Relaxed structures from a DFT study of randomly placed Mo atoms on Si sites in MoSi2 (I4/mmm); 5.8 per 100 lattice sites, or 9% of the Si sites

They can include metastable forms, forms that only their symmetry keeps from distorting, and reference structures, such as a clean host or a free molecule. Many lattices were held, and may come from another functional. Learned potentials proposed many of the starting structures, and made any amorphous part.

A periodic cell (74 Mo and 115 Si atoms), relaxed in PBEsol with the lattice free:
189
Lattice="-11.1686 4.7878 3.9857 6.3847 9.5874 7.9637 1.6019 8.0077 -11.9731" pbc="T T T"
Si 1.603 8.014 -9.341
Si 1.604 11.211 -9.304
Si -1.509 11.266 -9.23
Mo -3.185 9.569 -8.116
Mo 0.009 6.392 -8.033
Mo 0.051 9.594 -8.024
Mo 3.205 9.631 -8.02
Mo 0.022 12.793 -7.967
Mo 3.186 12.802 -7.979
Si -4.819 11.197 -6.935
Si -1.636 8.029 -6.76
Si 1.671 7.953 -6.703
Si -7.959 11.202 -6.701
Si -1.623 11.165 -6.698
Si 1.606 11.195 -6.686
Si 4.808 14.385 -6.672
Si -1.64 14.347 -6.64
Si -3.174 6.329 -5.365
Si 0.048 6.426 -5.377
Si -6.339 9.587 -5.362
Si 0.022 9.611 -5.41
Mo -3.49 9.793 -5.424
Mo -3.483 12.546 -5.36
Si 6.402 15.974 -5.351
Si 3.171 9.606 -5.317
Si -6.319 12.792 -5.325
Si -0.023 12.778 -5.332
Si 3.191 12.807 -5.332
Si -6.385 16.002 -5.314
Si -3.18 15.964 -5.32
Si -0.009 15.972 -5.321
Si 3.195 15.976 -5.327
Mo -1.63 8.074 -4.268
Mo 1.659 8.008 -4.092
Mo -7.97 11.232 -4.126
Mo -1.481 4.868 -3.959
Mo -4.827 7.92 -4.03
Mo -1.631 11.193 -4.019
Mo 1.576 11.174 -3.996
Mo 4.775 11.188 -4.005
Mo -1.6 14.364 -4.003
Mo 1.581 14.379 -4.031
Mo 4.818 14.384 -4.044
Mo -4.776 17.581 -3.989
Mo -1.586 17.579 -4.014
Mo 1.587 17.571 -4.011
Mo -4.808 14.398 -3.941
Mo -4.918 11.167 -3.702
Si -6.422 9.417 -2.843
Si 0.007 9.521 -2.794
Mo -0.091 6.613 -2.659
Si -3.218 9.486 -2.731
Si -9.516 9.598 -2.742
Si 3.168 9.584 -2.662
Si -0.018 12.768 -2.704
Si 3.182 12.783 -2.741
Si -6.456 12.914 -2.651
Si -3.107 15.908 -2.749
Si -6.45 15.999 -2.7
Si 0.006 15.97 -2.714
Si 3.18 15.979 -2.728
Si 6.406 15.992 -2.723
Si 0.033 3.224 -2.644
Mo -3.059 6.557 -2.633
Si -3.196 12.78 -2.648
Mo -1.573 8.079 -1.363
Mo -7.647 10.988 -1.433
Si 4.803 11.187 -1.362
Si 1.594 14.37 -1.405
Si 4.828 14.399 -1.409
Mo -4.636 17.417 -1.363
Si 4.785 17.526 -1.371
Si -1.606 17.572 -1.367
Si 1.64 17.593 -1.413
Si -4.78 4.868 -1.317
Si -1.496 4.914 -1.278
Si 1.556 4.866 -1.277
Mo -7.803 8.163 -1.33
Si -1.619 11.107 -1.312
Si 1.574 11.17 -1.315
Si -4.792 14.4 -1.309
Si -1.583 14.351 -1.334
Si -4.861 7.948 -1.227
Si 1.584 7.989 -1.236
Si -4.851 11.161 -1.184
Mo 3.261 12.833 -0.221
Mo -3.126 3.259 -0.098
Mo -0.041 12.766 -0.064
Mo 3.192 15.924 -0.079
Mo 0.006 15.956 -0.05
Mo -0.024 19.171 -0.065
Mo -0.005 3.192 0.027
Mo -9.527 9.598 -0.008
Mo 3.181 9.579 -0.022
Mo -3.188 12.793 0.006
Mo -3.15 15.928 0.023
Mo -3.181 19.175 -0.045
Mo -6.415 6.35 0.091
Mo -3.246 6.363 0.114
Mo 0.062 6.394 0.136
Mo 3.208 6.413 0.051
Mo -3.257 9.619 0.115
Mo 0.024 9.624 0.104
Mo -6.378 12.849 0.084
Mo -6.324 9.571 0.268
Si 1.576 14.288 1.228
Si 4.836 14.377 1.189
Si 1.637 17.485 1.215
Si -1.611 1.579 1.301
Si -8.009 4.797 1.326
Si -4.811 4.754 1.343
Si -1.572 4.817 1.349
Si -1.597 7.979 1.342
Si -8.012 11.218 1.334
Si 4.736 11.225 1.27
Si -1.561 14.33 1.312
Si -4.766 14.366 1.345
Si -4.776 17.575 1.293
Si -1.558 17.56 1.275
Si 1.612 4.799 1.354
Si -8.005 7.982 1.37
Si -4.76 7.965 1.429
Si 1.594 8.034 1.384
Si -4.756 11.228 1.41
Si -1.583 11.17 1.354
Mo 1.827 11.457 1.428
Si -6.429 3.177 2.615
Si 6.411 12.799 2.627
Mo 3.265 12.906 2.634
Si -3.182 15.948 2.647
Si 0.001 15.932 2.606
Si -3.166 19.17 2.602
Si -9.592 6.402 2.686
Si -6.4 6.403 2.69
Si -3.179 6.404 2.712
Si 0.005 6.406 2.713
Si 3.187 6.407 2.691
Si -3.188 9.596 2.72
Si 0.044 9.64 2.702
Si 3.164 9.61 2.722
Si -0.026 12.741 2.726
Si -6.375 12.796 2.713
Si -3.194 12.782 2.704
Si -6.386 9.612 2.769
Mo -1.591 17.512 3.842
Mo -4.79 4.84 3.949
Mo -4.753 17.586 3.914
Mo -8 4.798 3.961
Mo -7.997 7.987 4.013
Mo -4.785 8.003 4.028
Mo -1.602 7.987 4.008
Mo 1.599 7.974 4.029
Mo 4.791 8.03 3.97
Mo -4.78 11.216 4.034
Mo -1.621 11.173 4.028
Mo 4.818 11.213 4.025
Mo -1.601 14.35 3.963
Mo -4.786 14.409 4
Mo 1.534 14.392 4.02
Mo 1.561 11.156 4.095
Si -9.572 6.383 5.301
Si -6.377 6.444 5.279
Si -0.009 6.39 5.309
Si -6.378 9.601 5.322
Si -3.198 9.578 5.32
Si -0.03 9.561 5.325
Si 3.204 9.59 5.32
Si -6.381 12.806 5.321
Si -3.196 12.8 5.312
Si -0.027 12.792 5.339
Si 3.187 12.831 5.292
Si -0.045 15.943 5.275
Si -3.143 16.043 5.285
Si 4.825 11.198 6.63
Si -4.788 14.417 6.647
Si -4.782 11.194 6.659
Si -1.614 11.177 6.654
Si 1.568 11.162 6.651
Si -1.635 14.429 6.659
Mo 3.202 9.551 7.935
Mo -3.194 12.787 7.968
Mo -0.036 12.785 7.954
Mo -3.211 15.987 7.98
Si -4.787 11.214 9.249
Si -1.599 11.159 9.262
Mo 1.82 11.389 9.254
Si -4.778 14.382 9.276
Si -3.196 12.775 10.619
Mo -4.788 14.367 11.933

A periodic cell (74 Mo and 115 Si atoms), relaxed in PBEsol with the lattice free:
189
Lattice="-11.1328 4.8198 3.944 6.3815 9.6492 7.932 -1.6067 8.0886 -11.9472" pbc="T T T"
Mo -5.091 10.77 -9.485
Si -1.612 8.069 -9.293
Si -1.61 11.287 -9.314
Mo -0.009 9.659 -7.956
Mo -0.005 12.792 -7.96
Mo -3.173 9.665 -7.926
Mo -6.531 9.622 -7.76
Si -4.821 11.254 -6.766
Si -1.576 8.06 -6.652
Si -11.133 11.271 -6.708
Si -1.708 11.31 -6.698
Si -7.862 11.582 -6.7
Si -11.178 14.49 -6.694
Si -4.816 8.069 -6.612
Si -1.669 14.398 -6.638
Si 1.664 14.41 -6.608
Mo -9.123 9.875 -5.422
Mo -6.11 13.105 -5.365
Mo -6.042 15.922 -5.446
Si -3.272 16.043 -5.365
Si -3.185 6.486 -5.314
Si 0.004 6.48 -5.314
Si -3.188 9.651 -5.31
Mo -0.006 9.908 -5.334
Si -0.014 12.828 -5.3
Si -9.557 12.895 -5.343
Si -3.284 12.866 -5.285
Si -0.02 15.893 -5.292
Si -9.528 16.078 -5.349
Si -6.402 9.715 -5.234
Mo -1.578 4.885 -4.018
Mo -7.976 8.023 -3.95
Mo -4.777 8.085 -3.985
Mo -1.571 8.08 -4.002
Mo -11.127 11.283 -4.041
Mo -1.642 11.292 -3.953
Mo -1.645 14.416 -3.972
Mo -7.909 14.486 -4.004
Mo 1.594 14.454 -3.962
Mo -1.623 17.487 -4.033
Mo -7.916 17.686 -4.046
Mo -4.76 17.775 -3.979
Mo 1.529 17.768 -3.985
Mo -4.764 11.247 -3.925
Mo 1.638 11.314 -3.949
Mo -7.899 11.406 -3.886
Mo -4.698 14.505 -3.768
Si -9.448 16.143 -2.757
Si -0.03 3.244 -2.696
Si -6.364 6.464 -2.694
Si -3.168 6.474 -2.709
Si 0.006 6.461 -2.691
Si -9.568 9.678 -2.731
Si -3.178 9.66 -2.656
Si 0.007 9.683 -2.67
Si -9.564 12.908 -2.668
Si 3.229 12.942 -2.657
Si 0.008 16.071 -2.667
Si -6.337 16.153 -2.689
Si 3.15 16.153 -2.697
Mo -2.896 19.292 -2.746
Si -6.353 9.673 -2.647
Si -6.309 12.906 -2.622
Si -3.18 12.864 -2.583
Si -0.003 12.911 -2.65
Si -3.188 16.123 -2.606
Si -4.757 4.911 -1.397
Si -1.571 4.856 -1.359
Si -11.162 8.079 -1.366
Si -7.971 8.065 -1.361
Si -4.763 8.064 -1.341
Si -1.565 8.069 -1.341
Si 1.599 8.073 -1.31
Si -7.952 11.289 -1.319
Si -4.759 11.261 -1.289
Si -1.585 11.294 -1.304
Si 1.615 11.326 -1.333
Si -7.94 14.5 -1.33
Si -4.771 14.492 -1.255
Si -1.602 14.481 -1.299
Si 1.602 14.516 -1.323
Si -1.628 17.618 -1.281
Si -7.911 17.724 -1.336
Si -4.762 17.779 -1.34
Si 1.533 17.773 -1.303
Mo -3.175 3.292 -0.14
Mo -9.596 6.466 -0.052
Mo -6.374 6.472 -0.072
Mo -3.139 6.473 -0.077
Mo -9.555 9.683 -0.071
Mo 0.01 9.721 -0.103
Mo 3.206 9.73 -0.068
Mo -6.4 19.365 -0.06
Mo -3.158 19.357 -0.124
Mo 0.021 3.231 -0.05
Mo 0.025 6.429 -0.045
Mo -6.374 9.664 -0.021
Mo -3.146 9.672 -0.036
Mo -9.543 12.907 -0.027
Mo -6.364 12.906 -0.017
Mo -3.182 12.867 0.016
Mo -0.001 12.931 -0.032
Mo 3.198 12.933 -0.032
Mo -6.352 16.141 -0.029
Mo -3.2 16.058 0.006
Mo -0.011 16.123 -0.024
Mo 3.179 16.151 -0.038
Si -1.509 1.641 1.249
Si -4.713 4.849 1.209
Si -8.034 7.988 1.195
Si -4.714 8.062 1.231
Si -1.652 4.74 1.286
Si 1.579 4.809 1.316
Si -8.017 4.858 1.263
Si -1.496 8.099 1.287
Si -1.49 11.212 1.335
Si -7.942 11.304 1.257
Si -4.776 11.253 1.304
Si 1.562 11.324 1.266
Si -7.921 14.522 1.291
Si -4.785 14.49 1.306
Si -1.615 14.486 1.296
Si 1.598 14.532 1.274
Si 4.789 14.537 1.262
Si -1.665 17.567 1.303
Si -4.716 17.809 1.291
Mo 1.721 8.058 1.379
Si -3.145 6.425 2.517
Si -6.348 6.466 2.546
Si -6.376 3.295 2.604
Si -9.589 6.431 2.61
Si 0.004 6.395 2.614
Mo -6.505 9.513 2.617
Si -9.526 9.656 2.584
Si -3.125 9.691 2.607
Si -6.354 12.884 2.62
Si -3.187 12.881 2.64
Si -0.039 12.949 2.607
Si 3.207 12.957 2.595
Si -3.238 16.105 2.642
Si 0.001 16.113 2.642
Si -6.335 16.153 2.615
Si -6.337 19.36 2.598
Si 3.195 6.301 2.673
Mo 0.342 9.473 2.722
Si 3.088 9.756 2.731
Mo -4.763 4.782 3.759
Mo -4.733 8.074 3.828
Mo -1.584 4.768 3.91
Mo -7.977 4.902 3.918
Mo -1.621 7.961 3.925
Mo -7.911 11.204 3.915
Mo -4.792 11.28 3.932
Mo 4.771 11.303 3.922
Mo 1.592 11.528 3.892
Mo -1.624 14.539 3.92
Mo 1.605 14.576 3.899
Mo -4.758 17.747 3.909
Mo -7.991 8 3.976
Mo -1.608 11.348 3.964
Mo -4.806 14.497 3.952
Mo 1.647 7.675 4.096
Si -3.185 6.341 4.984
Si -6.302 6.399 5.22
Si -3.125 9.72 5.21
Si -3.194 12.893 5.242
Si 3.208 12.934 5.218
Si -0.032 12.988 5.212
Si -6.371 16.128 5.23
Si -3.221 16.116 5.237
Si -6.248 9.581 5.285
Mo 2.819 9.643 5.318
Si -6.424 12.877 5.259
Mo 0.151 9.57 5.365
Si 1.481 11.458 6.521
Si -1.641 14.553 6.549
Si 4.731 8.087 6.616
Si 4.739 11.239 6.56
Si -4.769 11.258 6.603
Si -1.544 11.295 6.588
Si -4.815 14.481 6.588
Mo -0.04 13.081 7.801
Mo 6.367 9.653 7.93
Mo -6.391 12.852 7.906
Mo -3.207 12.909 7.887
Si 1.292 11.245 8.984
Si -4.745 11.284 9.232
Si -4.817 14.476 9.193
Si -3.135 12.852 10.528

A periodic cell (74 Mo and 115 Si atoms), relaxed in PBEsol with the lattice free:
189
Lattice="-4.7869 -4.7969 11.9323 -9.5491 9.6952 0.051 -6.3121 -9.6832 -7.9627" pbc="T T T"
Mo -15.869 -0.005 -7.836
Si -7.894 -8 -6.565
Si -11.108 -4.809 -6.621
Si -14.274 -1.646 -6.616
Si -9.5 -6.398 -5.256
Si -12.689 -3.236 -5.273
Si -9.489 -3.196 -5.255
Si -15.862 0.011 -5.262
Si -12.676 -0.032 -5.286
Si -6.195 -6.361 -5.171
Mo -7.898 -11.265 -4.006
Mo -11.102 -8.011 -3.97
Mo -7.891 -7.993 -3.972
Mo -11.09 -4.818 -3.959
Mo -14.272 -1.623 -3.97
Mo -11.068 -1.637 -3.969
Mo -7.9 -1.604 -3.956
Mo -11.093 1.513 -3.974
Mo -7.915 -4.807 -3.898
Mo -14.319 1.544 -3.89
Mo -4.616 -4.854 -3.649
Si -9.496 -9.633 -2.743
Si -12.685 -6.425 -2.66
Si -9.505 -6.419 -2.658
Si -15.817 -3.253 -2.667
Si -12.631 -0.091 -2.67
Si -9.483 -0.026 -2.659
Si -15.976 0.072 -2.736
Si -6.282 -6.448 -2.576
Si -12.731 -3.185 -2.632
Si -9.491 -3.221 -2.643
Si -6.336 -3.167 -2.643
Si -3.177 -2.933 -2.617
Si -6.357 0.063 -2.636
Si -12.624 3.009 -2.647
Si -9.614 3.291 -2.591
Si -11.093 -8.011 -1.317
Si -7.896 -7.999 -1.348
Si -14.246 -4.849 -1.297
Si -11.109 -4.806 -1.309
Si -7.882 -4.814 -1.272
Si -11.094 -1.659 -1.299
Si -17.395 -1.636 -1.344
Si -7.932 -1.588 -1.285
Si -4.853 -1.477 -1.254
Mo -14.501 -1.365 -1.294
Si -14.365 1.475 -1.302
Si -11.056 1.509 -1.333
Si -7.977 1.65 -1.289
Si -4.735 1.638 -1.294
Si -7.981 4.837 -1.276
Mo -11.602 4.919 -1.297
Si -4.666 -4.852 -1.16
Si -1.437 -1.694 -1.223
Mo -9.412 -9.669 -0.288
Mo -12.725 2.838 -0.09
Mo -12.686 -6.425 0.001
Mo -9.505 -6.374 -0.022
Mo -6.308 -6.448 0.048
Mo -15.838 -3.247 0.017
Mo -12.694 -3.231 0.006
Mo -9.502 -3.205 0.026
Mo -6.325 -3.177 0.028
Mo -12.689 -0.112 0.026
Mo -9.533 -0.009 0.033
Mo -6.399 0.062 0.044
Mo -9.558 3.226 0.014
Mo -6.362 3.241 0.029
Mo -6.367 6.432 0.026
Mo -9.539 6.481 0.038
Mo -3.225 -2.908 0.067
Mo -3.175 0.134 0.059
Mo -15.992 0.033 0.177
Si -11.022 -10.977 1.155
Si -14.254 -8.02 1.329
Si -14.269 -4.856 1.323
Si -11.117 -4.815 1.319
Si -7.899 -4.79 1.33
Si -4.664 -4.667 1.316
Si -17.498 -1.753 1.274
Si -11.107 -1.621 1.349
Si -7.944 -1.576 1.342
Si -7.992 1.659 1.341
Si -4.787 1.685 1.342
Si -7.986 4.846 1.338
Mo -10.815 -8.263 1.403
Si -8.025 -7.915 1.351
Si -17.543 -4.803 1.351
Si -14.284 -1.652 1.368
Si -4.807 -1.487 1.377
Si -1.591 -1.546 1.378
Si -14.324 1.498 1.371
Si -11.118 1.616 1.364
Mo -11.486 4.709 1.369
Mo -9.91 -12.651 2.522
Mo -9.313 -9.752 2.584
Si -15.843 -3.315 2.643
Mo -12.886 3.236 2.595
Si -12.685 -9.577 2.73
Si -15.885 -6.429 2.672
Si -12.665 -6.433 2.661
Si -6.257 -6.376 2.667
Si -9.557 -6.307 2.688
Si -12.708 -3.219 2.688
Si -9.526 -3.181 2.69
Si -6.351 -3.164 2.686
Si -3.16 -3.107 2.687
Si -12.724 0.003 2.708
Si -9.549 0.024 2.7
Si -6.389 0.07 2.693
Si -3.184 0.076 2.694
Si -9.604 3.295 2.682
Si -6.378 3.26 2.685
Si -9.626 6.404 2.663
Si -16.014 -0.019 2.769
Mo -17.48 -1.914 3.877
Mo -14.245 -11.178 4.02
Mo -14.312 -8.001 3.999
Mo -11.107 -7.965 3.963
Mo -7.896 -7.786 3.986
Mo -17.486 -4.891 3.964
Mo -14.27 -4.836 3.99
Mo -11.123 -4.743 4.007
Mo -7.932 -4.749 4.003
Mo -4.778 -4.727 4.029
Mo -14.287 -1.631 3.977
Mo -11.123 -1.583 4.011
Mo -7.954 -1.563 4.006
Mo -4.797 -1.55 3.974
Mo -11.154 1.63 4.012
Mo -7.98 1.649 4
Mo -7.947 4.835 3.996
Mo -14.36 1.581 4.062
Mo -11.118 4.904 4.08
Mo -11.094 -11.128 4.233
Si -9.214 -9.599 5.067
Si -15.885 -6.425 5.297
Si -12.646 -6.439 5.348
Si -6.329 -6.375 5.302
Si -9.578 -6.324 5.326
Si -19.023 -3.317 5.297
Si -15.891 -3.219 5.316
Si -12.734 -3.181 5.317
Si -9.536 -3.164 5.32
Si -3.166 -3.183 5.273
Si -6.363 -3.15 5.311
Si -12.747 0.002 5.33
Si -9.545 0.031 5.315
Si -6.38 0.057 5.294
Si -9.559 3.237 5.319
Si -12.741 3.251 5.297
Si -12.773 -9.521 5.353
Mo -16.166 -0.105 5.376
Mo -10.761 -8.409 6.597
Si -7.987 -7.991 6.638
Si -14.274 -4.828 6.647
Si -4.742 -4.797 6.596
Mo -17.62 -1.582 6.622
Si -4.734 -1.568 6.568
Si -14.332 1.58 6.649
Si -11.146 -4.757 6.672
Si -7.936 -4.735 6.693
Si -11.131 -1.572 6.685
Si -7.95 -1.565 6.668
Si -14.341 -1.538 6.682
Si -11.147 1.627 6.676
Si -7.972 1.664 6.661
Si -11.133 4.828 6.67
Mo -6.295 -6.406 7.86
Mo -6.382 0.059 7.933
Mo -12.695 6.442 7.888
Mo -9.554 -6.321 7.986
Mo -12.738 -3.166 7.974
Mo -9.523 -3.168 8.006
Mo -6.325 -3.115 7.987
Mo -12.707 0.026 7.994
Mo -9.538 0.039 7.986
Mo -15.941 0.102 8.019
Mo -12.76 3.218 7.969
Mo -9.562 3.244 7.977
Si -4.779 -4.858 9.212
Si -11.145 -1.563 9.3
Si -7.945 -1.559 9.308
Si -14.335 1.589 9.321
Si -11.151 1.647 9.295
Mo -7.686 -4.965 9.424
Si -9.564 0.056 10.649
Si -12.745 3.247 10.647
Si -6.294 -3.046 10.712
